Relaxed structures from a DFT study of a vacancy of Co in Co (P63/mmc)

They can include metastable forms and reference structures, such as a clean host or a free molecule. Learned potentials proposed many of the starting structures, and made any amorphous part.

A periodic cell (Co95, net moment 161.9 μB), relaxed in RPBE:
95
Lattice="10.0649 0 0 -5.0325 8.7165 0 0 0 12.2159" pbc="T T T"
Co 2.492 1.449 1.011
Co 7.574 1.448 1.012
Co 5.033 1.457 1.011
Co -1.24 3.616 1.012
Co 1.241 3.616 1.012
Co 3.778 3.636 1.011
Co 6.288 3.635 1.011
Co -2.519 5.811 1.012
Co 0.001 5.814 1.011
Co 2.519 5.811 1.012
Co 5.033 5.809 1.011
Co -3.781 8.017 1.012
Co -1.256 7.992 1.011
Co 1.257 7.992 1.011
Co 3.782 8.017 1.012
Co 1.235 0.743 3.017
Co 3.775 0.728 3.045
Co 6.292 0.728 3.045
Co 8.831 0.742 3.017
Co 0.001 2.88 3.017
Co 2.515 2.907 3.046
Co 5.033 2.91 3.049
Co 7.551 2.907 3.046
Co -1.257 5.087 3.046
Co 1.258 5.087 3.045
Co 3.777 5.086 3.048
Co 6.289 5.085 3.049
Co -2.515 7.266 3.046
Co 0.001 7.266 3.047
Co 2.516 7.266 3.046
Co 5.033 7.268 3.045
Co 0.001 1.455 5.122
Co 2.512 1.452 5.065
Co 5.033 1.452 5.082
Co 7.555 1.452 5.065
Co -1.252 3.63 5.065
Co 1.254 3.631 5.065
Co 3.774 3.633 5.089
Co 6.292 3.633 5.089
Co -2.513 5.814 5.082
Co 0.001 5.815 5.085
Co 2.515 5.814 5.082
Co 5.033 5.814 5.089
Co -3.774 7.998 5.065
Co -1.256 7.992 5.084
Co 1.257 7.991 5.085
Co 3.775 7.998 5.065
Co 1.261 0.727 7.119
Co 3.772 0.732 7.119
Co 6.295 0.732 7.12
Co 8.806 0.727 7.119
Co 0.001 2.91 7.119
Co 2.514 2.906 7.119
Co 5.033 2.907 7.119
Co 7.552 2.906 7.119
Co -1.259 5.082 7.119
Co 1.26 5.083 7.119
Co 3.775 5.087 7.119
Co 6.291 5.087 7.119
Co -2.52 7.267 7.119
Co 0.001 7.266 7.119
Co 2.521 7.267 7.119
Co 5.033 7.269 7.119
Co 0.001 1.455 9.118
Co 3.774 3.633 9.149
Co 6.292 3.633 9.149
Co 5.033 5.814 9.15
Co 2.511 1.452 9.173
Co 5.033 1.452 9.157
Co 7.555 1.452 9.174
Co -1.253 3.63 9.174
Co 1.254 3.631 9.174
Co -2.514 5.814 9.157
Co 0.001 5.815 9.155
Co 2.515 5.814 9.157
Co -3.774 7.998 9.174
Co -1.256 7.991 9.154
Co 1.257 7.991 9.154
Co 3.776 7.998 9.174
Co 1.235 0.742 11.221
Co 3.775 0.728 11.193
Co 6.291 0.728 11.193
Co 8.831 0.742 11.222
Co 0.002 2.88 11.221
Co 2.515 2.907 11.192
Co 5.033 2.91 11.19
Co 7.55 2.906 11.193
Co -1.257 5.087 11.193
Co 1.258 5.087 11.193
Co 3.776 5.085 11.19
Co 6.289 5.085 11.19
Co -2.515 7.266 11.193
Co 0 7.266 11.192
Co 2.517 7.266 11.193
Co 5.033 7.268 11.192

A periodic cell (Co95, net moment 156.8 μB), relaxed in RPBE:
95
Lattice="10.0649 0 0 -5.0325 8.7165 0 0 0 12.2159" pbc="T T T"
Co 2.491 1.446 1.018
Co 7.574 1.446 1.018
Co 5.032 1.455 1.018
Co -1.24 3.613 1.018
Co 1.24 3.613 1.018
Co 3.777 3.633 1.018
Co 6.288 3.633 1.018
Co -2.518 5.81 1.018
Co 0 5.813 1.018
Co 2.518 5.81 1.018
Co 5.032 5.808 1.018
Co -3.781 8.015 1.018
Co -1.256 7.989 1.018
Co 1.256 7.989 1.018
Co 3.781 8.015 1.018
Co 1.235 0.74 3.027
Co 8.83 0.74 3.027
Co 0 2.879 3.027
Co 3.775 0.726 3.052
Co 6.29 0.726 3.052
Co 2.514 2.904 3.052
Co 5.032 2.908 3.055
Co 7.551 2.904 3.052
Co -1.258 5.085 3.052
Co 1.258 5.085 3.052
Co 3.777 5.083 3.055
Co 6.288 5.083 3.055
Co -2.516 7.264 3.052
Co 0 7.264 3.054
Co 2.516 7.264 3.052
Co 5.032 7.266 3.052
Co 0 1.453 5.123
Co 2.511 1.45 5.073
Co 5.032 1.45 5.088
Co 7.554 1.45 5.073
Co -1.253 3.628 5.073
Co 1.253 3.628 5.073
Co 3.773 3.631 5.095
Co 6.292 3.631 5.095
Co -2.514 5.812 5.088
Co 0 5.813 5.091
Co 2.514 5.812 5.088
Co 5.032 5.813 5.095
Co -3.775 7.996 5.073
Co -1.257 7.989 5.091
Co 1.257 7.989 5.091
Co 3.775 7.996 5.073
Co 1.259 0.726 7.126
Co 3.771 0.729 7.126
Co 6.294 0.729 7.126
Co 8.806 0.726 7.126
Co 0 2.907 7.126
Co 2.514 2.904 7.126
Co 5.032 2.905 7.126
Co 7.551 2.904 7.126
Co -1.259 5.08 7.126
Co 1.259 5.08 7.126
Co 3.774 5.085 7.126
Co 6.291 5.085 7.126
Co -2.521 7.265 7.126
Co 0 7.264 7.126
Co 2.521 7.265 7.126
Co 5.032 7.266 7.126
Co 0 1.453 9.129
Co 2.511 1.45 9.179
Co 5.032 1.45 9.163
Co 7.554 1.45 9.179
Co -1.253 3.628 9.179
Co 1.253 3.628 9.179
Co 3.773 3.631 9.157
Co 6.292 3.631 9.157
Co -2.514 5.812 9.163
Co 0 5.813 9.161
Co 2.514 5.812 9.163
Co 5.032 5.813 9.157
Co -3.775 7.996 9.179
Co -1.257 7.989 9.161
Co 1.257 7.989 9.161
Co 3.775 7.996 9.179
Co 1.235 0.74 11.225
Co 3.775 0.726 11.2
Co 6.29 0.726 11.2
Co 8.83 0.74 11.225
Co 0 2.879 11.225
Co 2.514 2.904 11.2
Co 5.032 2.908 11.196
Co 7.551 2.904 11.2
Co -1.258 5.085 11.2
Co 1.258 5.085 11.2
Co 3.777 5.083 11.196
Co 6.288 5.083 11.196
Co -2.516 7.264 11.2
Co 0 7.264 11.198
Co 2.516 7.264 11.2
Co 5.032 7.266 11.2

A periodic cell (Co95, net moment 150.2 μB), relaxed in PBEsol:
95
Lattice="9.825 0 0 -4.9125 8.5087 0 0 0 11.9028" pbc="T T T"
Co 2.429 1.412 0.992
Co 4.912 1.42 0.992
Co 7.396 1.412 0.992
Co -1.21 3.525 0.992
Co 1.21 3.525 0.992
Co 3.687 3.547 0.992
Co 6.138 3.547 0.992
Co -2.458 5.671 0.992
Co 0 5.675 0.992
Co 2.458 5.671 0.992
Co 4.912 5.67 0.992
Co -3.693 7.826 0.992
Co -1.226 7.798 0.992
Co 1.226 7.798 0.992
Co 3.693 7.826 0.992
Co 1.205 0.722 2.952
Co 3.685 0.709 2.973
Co 6.14 0.709 2.973
Co 8.62 0.722 2.952
Co 0 2.81 2.952
Co 2.454 2.835 2.972
Co 4.912 2.838 2.978
Co 7.371 2.835 2.972
Co -1.228 4.964 2.973
Co 1.228 4.964 2.973
Co 3.686 4.962 2.978
Co 6.139 4.962 2.978
Co -2.456 7.091 2.973
Co 0 7.091 2.975
Co 2.456 7.091 2.973
Co 4.912 7.094 2.972
Co 2.451 1.415 4.946
Co 7.374 1.415 4.946
Co -1.223 3.543 4.946
Co 1.223 3.543 4.946
Co -3.684 7.806 4.946
Co 3.684 7.806 4.946
Co 0 1.418 4.979
Co 4.912 1.417 4.958
Co 3.683 3.544 4.963
Co 6.142 3.544 4.963
Co -2.455 5.673 4.958
Co 0 5.674 4.959
Co 2.455 5.673 4.958
Co 4.912 5.675 4.963
Co -1.227 7.799 4.959
Co 1.227 7.799 4.959
Co 1.229 0.709 6.943
Co 3.681 0.711 6.943
Co 6.144 0.711 6.943
Co 8.596 0.709 6.943
Co 0 2.837 6.943
Co 2.454 2.835 6.943
Co 4.912 2.836 6.943
Co 7.371 2.835 6.943
Co -1.228 4.96 6.943
Co 1.228 4.96 6.943
Co 3.684 4.964 6.943
Co 6.141 4.964 6.943
Co -2.46 7.092 6.943
Co 0 7.091 6.943
Co 2.46 7.092 6.943
Co 4.912 7.093 6.943
Co 0 1.418 8.908
Co 2.451 1.415 8.941
Co 4.912 1.417 8.928
Co 7.374 1.415 8.941
Co -1.223 3.543 8.941
Co 1.223 3.543 8.941
Co 3.683 3.544 8.924
Co 6.142 3.544 8.924
Co -2.455 5.673 8.928
Co 0 5.674 8.927
Co 2.455 5.673 8.928
Co 4.912 5.675 8.924
Co -3.684 7.806 8.941
Co -1.227 7.799 8.927
Co 1.227 7.799 8.927
Co 3.684 7.806 8.941
Co 1.205 0.722 10.935
Co 3.685 0.709 10.913
Co 6.14 0.709 10.913
Co 8.62 0.722 10.935
Co 0 2.81 10.935
Co 2.454 2.835 10.915
Co 4.912 2.838 10.909
Co 7.371 2.835 10.915
Co -1.228 4.964 10.913
Co 1.228 4.964 10.913
Co 3.686 4.962 10.909
Co 6.139 4.962 10.909
Co -2.456 7.091 10.913
Co 0 7.091 10.911
Co 2.456 7.091 10.913
Co 4.912 7.094 10.915
